Relaxed crystal structures

PdMoO4 (P-1), relaxed in r2SCAN+U:
{"group": "P-1", "cell": {"a": 5.124, "b": 4.784, "c": 6.43, "alpha": 87.45, "beta": 73.79, "gamma": 85.52}, "sites": [["Pd", "2i", 0.0085, 0.2629, 0.3555], ["Mo", "2i", 0.4684, 0.2555, 0.8348], ["O", "2i", 0.2566, 0.9217, 0.3898], ["O", "2i", 0.267, 0.4409, 0.689], ["O", "2i", 0.286, 0.9663, 0.9497], ["O", "2i", 0.2962, 0.4411, 0.1249]]}
